Relaxed surfaces of Bi12GaO20 (I23)

Miller indices refer to the conventional cell with roughly a = 10.1 Å. A slab's termination, or an adsorbate's site, needn't be the most stable one. Unless it was free, the lattice is the bulk crystal's, which may come from another functional.

A (110) slab (Bi12GaO20), relaxed in RPBE with the first 13 atoms held:
33
Lattice="9.0469 0 0 -3.0156 8.5295 0 0 0 21.9556" pbc="T T F"
Bi 2.108 0.879 9.563
Bi 6.069 6.133 9.764
Bi 6.069 2.28 9.967
O -0.835 6.815 10.16
O 3.653 2.461 10.978
O 1.103 4.265 10.978
Ga 3.016 4.265 10.978
O 6.474 4.265 10.978
O 1.863 7.525 10.978
O 6.704 1.485 11.796
Bi 0.126 6.482 11.989
Bi 3.759 7.766 12.192
Bi 0.126 2.281 12.392
Bi 8.474 1.042 7.562
O 1.257 2.343 7.924
O 7.015 4.805 8.4
O -2.375 8.106 8.35
O 3.842 0.477 8.506
Bi 0.126 4.205 8.849
Bi 2.156 7.278 8.837
O 6.79 0.092 8.866
O 8.208 2.337 9.381
O 3.593 5.363 9.531
O 3.859 5.175 12.425
O -0.532 8.517 12.575
Bi 3.923 1.52 13.107
Bi 6.143 4.459 13.118
O -2.177 6.433 13.09
O -0.831 3.781 13.45
O 8.434 0.463 13.605
O 2.192 8.216 13.556
O 1.79 1.966 14.032
Bi -1.843 8.337 14.394

A (110) slab with N added as an adsorbate (Bi12GaNO20), relaxed in RPBE with the first 19 atoms held:
34
Lattice="9.0469 0 0 -3.0156 8.5295 0 0 0 21.9556" pbc="T T F"
Bi 8.474 1.042 6.312
O 1.257 2.343 6.674
O 7.015 4.805 7.15
O -2.375 8.106 7.1
O 3.842 0.477 7.256
O 6.79 0.092 7.616
Bi 0.126 4.205 7.599
Bi 2.156 7.278 7.587
O 8.208 2.337 8.131
Bi 2.108 0.879 8.313
O 3.593 5.363 8.281
Bi 6.069 6.133 8.514
Bi 6.069 2.28 8.717
O -0.835 6.815 8.91
O 3.653 2.461 9.728
O 1.103 4.265 9.728
Ga 3.016 4.265 9.728
O 6.474 4.265 9.728
O 1.863 7.525 9.728
O 6.545 1.558 10.687
Bi 0.027 6.813 10.849
N 1.102 4.532 11.278
O 1.995 0.339 11.397
Bi 3.347 8.115 11.449
O 2.492 4.678 11.552
Bi -0.173 2.461 11.794
O 6.626 6.509 11.835
Bi 5.971 4.528 11.871
Bi 3.414 1.847 12.064
O 4.624 0.06 12.531
O 8.102 0.508 12.876
O 7.634 3.794 12.871
O 1.437 1.985 13.339
Bi -2.08 8.292 13.331

A (110) slab with N added as an adsorbate (Bi12GaNO20), relaxed in RPBE with the first 19 atoms held:
34
Lattice="9.0469 0 0 -3.0156 8.5295 0 0 0 21.9556" pbc="T T F"
Bi 8.474 1.042 6.312
O 1.257 2.343 6.674
O 7.015 4.805 7.15
O -2.375 8.106 7.1
O 3.842 0.477 7.256
O 6.79 0.092 7.616
Bi 0.126 4.205 7.599
Bi 2.156 7.278 7.587
O 8.208 2.337 8.131
Bi 2.108 0.879 8.313
O 3.593 5.363 8.281
Bi 6.069 6.133 8.514
Bi 6.069 2.28 8.717
O -0.835 6.815 8.91
O 3.653 2.461 9.728
O 1.103 4.265 9.728
Ga 3.016 4.265 9.728
O 6.474 4.265 9.728
O 1.863 7.525 9.728
O 6.727 1.561 10.678
Bi 0.148 6.295 10.706
Bi 3.638 7.365 11.083
Bi -0.282 2.13 11.239
O 3.562 5.197 11.321
O 6.625 6.382 11.844
O -0.617 8.508 11.761
Bi 6.037 4.343 11.851
Bi 4.165 1.168 12.031
O -0.941 3.811 12.281
O 2.159 7.852 12.519
O 8.596 0.663 12.841
Bi -1.948 7.904 13.391
N 2.871 1.238 14.232
O 3.036 1.865 15.24

A (110) slab (Bi12GaO20), relaxed in RPBE with the first 19 atoms held:
33
Lattice="9.0469 0 0 -3.0156 8.5295 0 0 0 21.9556" pbc="T T F"
Bi 8.474 1.042 6.312
O 1.257 2.343 6.674
O 7.015 4.805 7.15
O -2.375 8.106 7.1
O 3.842 0.477 7.256
O 6.79 0.092 7.616
Bi 0.126 4.205 7.599
Bi 2.156 7.278 7.587
O 8.208 2.337 8.131
Bi 2.108 0.879 8.313
O 3.593 5.363 8.281
Bi 6.069 6.133 8.514
Bi 6.069 2.28 8.717
O -0.835 6.815 8.91
O 3.653 2.461 9.728
O 1.103 4.265 9.728
Ga 3.016 4.265 9.728
O 6.474 4.265 9.728
O 1.863 7.525 9.728
O 6.672 1.506 10.624
Bi 0.148 6.49 10.754
O 2.332 0.018 11.335
O 3.756 5.09 11.266
Bi 3.509 7.93 11.353
Bi -0.142 2.361 11.478
Bi 5.93 4.537 11.843
O 6.639 6.511 11.752
Bi 3.65 1.655 11.95
O -1.054 3.887 12.506
O 1.855 8.387 12.538
O 8.272 0.531 12.655
O 1.652 1.915 12.989
Bi -1.932 8.243 13.175

A (110) slab with H added as an adsorbate (Bi12GaHO20), relaxed in RPBE with the first 19 atoms held:
34
Lattice="9.0469 0 0 -3.0156 8.5295 0 0 0 21.9556" pbc="T T F"
Bi 8.474 1.042 6.312
O 1.257 2.343 6.674
O 7.015 4.805 7.15
O -2.375 8.106 7.1
O 3.842 0.477 7.256
O 6.79 0.092 7.616
Bi 0.126 4.205 7.599
Bi 2.156 7.278 7.587
O 8.208 2.337 8.131
Bi 2.108 0.879 8.313
O 3.593 5.363 8.281
Bi 6.069 6.133 8.514
Bi 6.069 2.28 8.717
O -0.835 6.815 8.91
O 3.653 2.461 9.728
O 1.103 4.265 9.728
Ga 3.016 4.265 9.728
O 6.474 4.265 9.728
O 1.863 7.525 9.728
O 6.514 1.588 10.705
Bi 0.238 6.455 10.702
Bi 3.575 8.008 11.311
Bi 0.225 2.408 11.393
O 2.308 0.013 11.514
O 3.445 5.001 11.45
Bi 3.758 1.636 11.902
Bi 6.224 4.242 11.886
O 6.486 6.365 11.952
H 2.881 4.531 12.1
O -0.784 3.987 12.362
O 8.478 0.594 12.639
O 1.952 8.248 12.55
O 1.93 2.602 12.658
Bi -1.97 7.961 13.188

A (110) slab with H added as an adsorbate (Bi12GaHO20), relaxed in RPBE with the first 19 atoms held:
34
Lattice="9.0469 0 0 -3.0156 8.5295 0 0 0 21.9556" pbc="T T F"
Bi 8.474 1.042 6.312
O 1.257 2.343 6.674
O 7.015 4.805 7.15
O -2.375 8.106 7.1
O 3.842 0.477 7.256
O 6.79 0.092 7.616
Bi 0.126 4.205 7.599
Bi 2.156 7.278 7.587
O 8.208 2.337 8.131
Bi 2.108 0.879 8.313
O 3.593 5.363 8.281
Bi 6.069 6.133 8.514
Bi 6.069 2.28 8.717
O -0.835 6.815 8.91
O 3.653 2.461 9.728
O 1.103 4.265 9.728
Ga 3.016 4.265 9.728
O 6.474 4.265 9.728
O 1.863 7.525 9.728
O 6.566 1.54 10.67
Bi 0.182 6.535 10.729
Bi 3.806 7.988 11.111
Bi -0.004 2.501 11.253
O 2.57 0.065 11.446
O 3.592 4.432 11.527
O 6.643 6.589 11.805
Bi 3.651 2.169 11.905
Bi 6.168 4.536 11.917
O -0.835 4.009 12.386
O 8.383 0.585 12.456
O 1.642 2.192 12.734
O 2.447 8.044 12.767
Bi -1.819 8.353 13.075
H 2.994 8.272 13.539

A (110) slab with C added as an adsorbate (Bi12CGaO20), relaxed in RPBE with the first 19 atoms held:
34
Lattice="9.0469 0 0 -3.0156 8.5295 0 0 0 21.9556" pbc="T T F"
Bi 8.474 1.042 6.312
O 1.257 2.343 6.674
O 7.015 4.805 7.15
O -2.375 8.106 7.1
O 3.842 0.477 7.256
O 6.79 0.092 7.616
Bi 0.126 4.205 7.599
Bi 2.156 7.278 7.587
O 8.208 2.337 8.131
Bi 2.108 0.879 8.313
O 3.593 5.363 8.281
Bi 6.069 6.133 8.514
Bi 6.069 2.28 8.717
O -0.835 6.815 8.91
O 3.653 2.461 9.728
O 1.103 4.265 9.728
Ga 3.016 4.265 9.728
O 6.474 4.265 9.728
O 1.863 7.525 9.728
O 6.757 1.575 10.683
Bi 0.217 6.291 10.663
Bi 3.634 7.393 11.13
Bi -0.279 2.205 11.263
O 3.519 5.216 11.318
O -0.672 8.474 11.598
Bi 5.957 4.295 11.847
O 6.318 6.41 12.026
Bi 4.073 1.166 12.14
O -0.995 3.887 12.29
O 2.114 7.862 12.551
O 8.66 0.759 12.904
Bi -1.899 7.93 13.292
C 6.374 1.991 15.619
O 6.936 1.297 16.328

A (110) slab with OH added as an adsorbate (Bi12GaHO21), relaxed in RPBE with the first 19 atoms held:
35
Lattice="9.0469 0 0 -3.0156 8.5295 0 0 0 21.9556" pbc="T T F"
Bi 8.474 1.042 6.312
O 1.257 2.343 6.674
O 7.015 4.805 7.15
O -2.375 8.106 7.1
O 3.842 0.477 7.256
O 6.79 0.092 7.616
Bi 0.126 4.205 7.599
Bi 2.156 7.278 7.587
O 8.208 2.337 8.131
Bi 2.108 0.879 8.313
O 3.593 5.363 8.281
Bi 6.069 6.133 8.514
Bi 6.069 2.28 8.717
O -0.835 6.815 8.91
O 3.653 2.461 9.728
O 1.103 4.265 9.728
Ga 3.016 4.265 9.728
O 6.474 4.265 9.728
O 1.863 7.525 9.728
O 6.649 1.552 10.657
Bi 0.182 6.563 10.729
O 2.232 0.012 11.423
O 3.819 4.831 11.403
Bi 3.502 8.024 11.423
Bi -0.211 2.42 11.454
Bi 5.893 4.597 11.82
O 6.332 6.583 11.932
Bi 3.582 1.741 11.98
O -1.222 3.963 12.492
O 1.821 8.469 12.548
O 8.184 0.644 12.692
O 1.494 2.017 12.98
Bi -2.012 8.361 13.251
O 5.202 3.569 13.584
H 6.033 3.199 13.945

A (110) slab with OH added as an adsorbate (Bi12GaHO21), relaxed in RPBE with the first 19 atoms held:
35
Lattice="9.0469 0 0 -3.0156 8.5295 0 0 0 21.9556" pbc="T T F"
Bi 8.474 1.042 6.312
O 1.257 2.343 6.674
O 7.015 4.805 7.15
O -2.375 8.106 7.1
O 3.842 0.477 7.256
O 6.79 0.092 7.616
Bi 0.126 4.205 7.599
Bi 2.156 7.278 7.587
O 8.208 2.337 8.131
Bi 2.108 0.879 8.313
O 3.593 5.363 8.281
Bi 6.069 6.133 8.514
Bi 6.069 2.28 8.717
O -0.835 6.815 8.91
O 3.653 2.461 9.728
O 1.103 4.265 9.728
Ga 3.016 4.265 9.728
O 6.474 4.265 9.728
O 1.863 7.525 9.728
O 6.642 1.543 10.656
Bi 0.168 6.552 10.731
O 2.279 0.043 11.379
Bi -0.224 2.408 11.445
O 3.823 4.857 11.391
Bi 3.501 8.002 11.384
Bi 5.918 4.64 11.846
O 6.471 6.608 11.802
Bi 3.613 1.716 11.949
O -1.239 3.938 12.495
O 1.827 8.426 12.522
O 8.217 0.619 12.663
O 1.545 2.018 12.944
Bi -1.98 8.358 13.216
O 5.197 4.096 13.787
H 4.27 4.405 13.766

A (110) slab with Bi2O2 beyond the crystal's formula (Bi26Ga2O42), relaxed in r2SCAN:
70
Lattice="8.7703 0 0 -2.9234 8.2687 0 0 0 30.4935" pbc="T T F"
O 3.857 6.566 7.675
Bi 7.688 0.238 8.131
Bi 4.136 4.567 8.164
O 1.878 2.809 8.859
O 6.087 4.749 8.918
O -2.306 7.792 8.977
O 3.849 0.649 9.113
Bi 0.197 3.944 9.437
Bi 1.838 7.063 9.537
O 7.953 2.175 9.77
O 3.58 8.226 9.859
Bi 2.132 1.129 10.142
O 3.501 5.08 10.112
Bi 6.015 6.129 10.537
Bi 5.85 2.246 10.619
O -0.65 6.446 10.747
O 1.004 4.073 11.412
O 3.484 2.383 11.6
Ga 2.872 4.117 11.587
O 6.412 4.135 11.652
O 1.758 7.315 11.671
O 6.451 1.465 12.481
Bi 0.052 6.279 12.715
Bi 3.629 7.453 12.826
Bi 0.022 2.037 13.035
O 3.374 5.019 13.104
O -0.63 8.253 13.314
O 6.481 6.157 13.539
Bi 5.917 4.166 13.774
Bi 3.651 1.392 14.02
O -0.777 3.579 14.186
O 1.768 2.5 14.398
O 2.289 7.617 14.402
O 8.132 0.55 14.463
Bi 1.98 4.556 15.121
Bi -2.212 7.52 15.373
O 3.655 3.716 16.031
O 3.495 0.563 16.092
O 4.691 6.635 16.096
O 6.556 4.595 16.307
Bi 3.019 8.041 16.473
Bi -0.968 2.833 16.719
O 0.721 4.029 16.955
O 2.144 6.291 17.18
O 0.684 0.72 17.389
Bi 4.837 4.834 17.459
Bi 2.893 1.772 17.668
Bi 0.056 6.276 17.779
O 5.078 2.436 18.013
O -1.162 3.29 18.842
O 0.464 8.23 18.822
O 4.009 8.214 18.893
Ga 5.848 8.215 18.906
O 6.429 6.439 19.081
O 0.448 5.67 19.747
Bi 6.014 2.129 19.874
Bi 0.85 3.58 19.956
O 0.699 0.86 20.382
Bi 3.277 6.521 20.351
O 3.639 1.983 20.634
O 5.246 4.089 20.723
Bi 0.199 8.222 20.957
Bi 6.576 5.635 21.056
O 2.253 7.979 21.381
O 2.268 4.558 21.517
O -0.475 3.187 21.575
O 4.946 6.841 21.634
Bi 0.004 1.287 22.329
Bi 3.508 3.193 22.362
O 1.981 1.691 22.819

A (110) slab with Bi12O18 beyond the crystal's formula (Bi36Ga2O58), relaxed in r2SCAN:
96
Lattice="10.127 0 0 0 14.3218 0 0 0 26.1241" pbc="T T F"
Bi 1.72 7.706 7.347
Bi 7.144 1.103 7.404
O 9.26 0.325 7.712
O 1.097 5.505 7.677
O 6.99 13.386 7.996
O 3.438 6.682 8.123
Bi 2.785 4.496 8.247
Bi 8.914 12.615 8.508
O 2.731 9.186 8.559
O 5.457 1.092 8.799
O 0.245 7.877 8.824
O 8.002 2.335 8.892
O 1.807 2.44 8.912
Bi 4.694 8.117 9.239
Bi 9.978 1.428 9.533
Bi 5.199 13.527 9.64
Bi 9.837 6.058 9.724
O 9.968 13.659 10.111
O 7.669 12 10.195
O 2.392 4.693 10.306
O 5.032 6.292 10.284
O 8.087 7.219 10.273
O 3.209 0.009 10.394
O 2.683 11.541 10.471
Bi 1.826 9.613 10.559
Bi 3.151 2.128 10.74
O 7.651 4.566 10.697
Bi 8.375 9.297 10.787
Bi 6.862 2.617 10.854
O 3.664 8.692 11.041
O 6.368 9.082 11.235
O 8.754 1.819 11.393
O 0.772 6.766 11.519
O 6.013 14.205 11.533
O 1.298 1.846 11.648
Bi 6.66 6.119 11.634
Bi 1.99 13.051 11.693
Bi 3.126 5.821 11.908
Bi 5.148 10.713 11.981
O 9.904 11.452 12.022
Bi 8.267 12.923 11.994
Bi 0.165 3.709 12.238
O 4.888 4.514 12.28
O 8.976 8.696 12.734
O 6.955 11.483 12.925
O 2.019 9.936 12.974
Ga 4.938 0 13.062
O 3.821 1.487 13.065
O 2.019 4.386 13.15
Ga 9.965 7.161 13.062
O 3.821 12.835 13.059
O 6.955 2.839 13.2
O 8.976 5.625 13.39
O 4.888 9.808 13.844
Bi 0.165 10.613 13.887
Bi 8.267 1.399 14.13
O 9.904 2.87 14.102
Bi 5.148 3.609 14.143
Bi 3.126 8.501 14.216
Bi 1.99 1.27 14.432
Bi 6.66 8.202 14.49
O 1.298 12.476 14.476
O 6.013 0.117 14.591
O 0.772 7.556 14.605
O 8.754 12.503 14.732
O 6.368 5.24 14.89
O 3.664 5.63 15.084
Bi 8.375 5.025 15.337
Bi 6.862 11.705 15.27
O 7.651 9.755 15.427
Bi 3.151 12.194 15.385
Bi 1.826 4.709 15.565
O 2.683 2.781 15.654
O 3.209 14.312 15.73
O 5.032 8.029 15.84
O 2.392 9.629 15.818
O 7.669 2.322 15.93
O 8.087 7.102 15.851
O 9.968 0.662 16.013
Bi 9.837 8.264 16.4
Bi 5.199 0.795 16.485
Bi 9.978 12.893 16.591
Bi 4.694 6.205 16.885
O 1.807 11.882 17.212
O 8.002 11.986 17.232
O 0.245 6.445 17.3
O 5.457 13.23 17.325
Bi 8.914 1.707 17.616
O 2.731 5.136 17.565
Bi 2.785 9.825 17.877
O 3.438 7.64 18.001
O 6.99 0.935 18.128
O 1.097 8.817 18.447
O 9.26 13.997 18.412
Bi 7.144 13.219 18.72
Bi 1.72 6.615 18.777
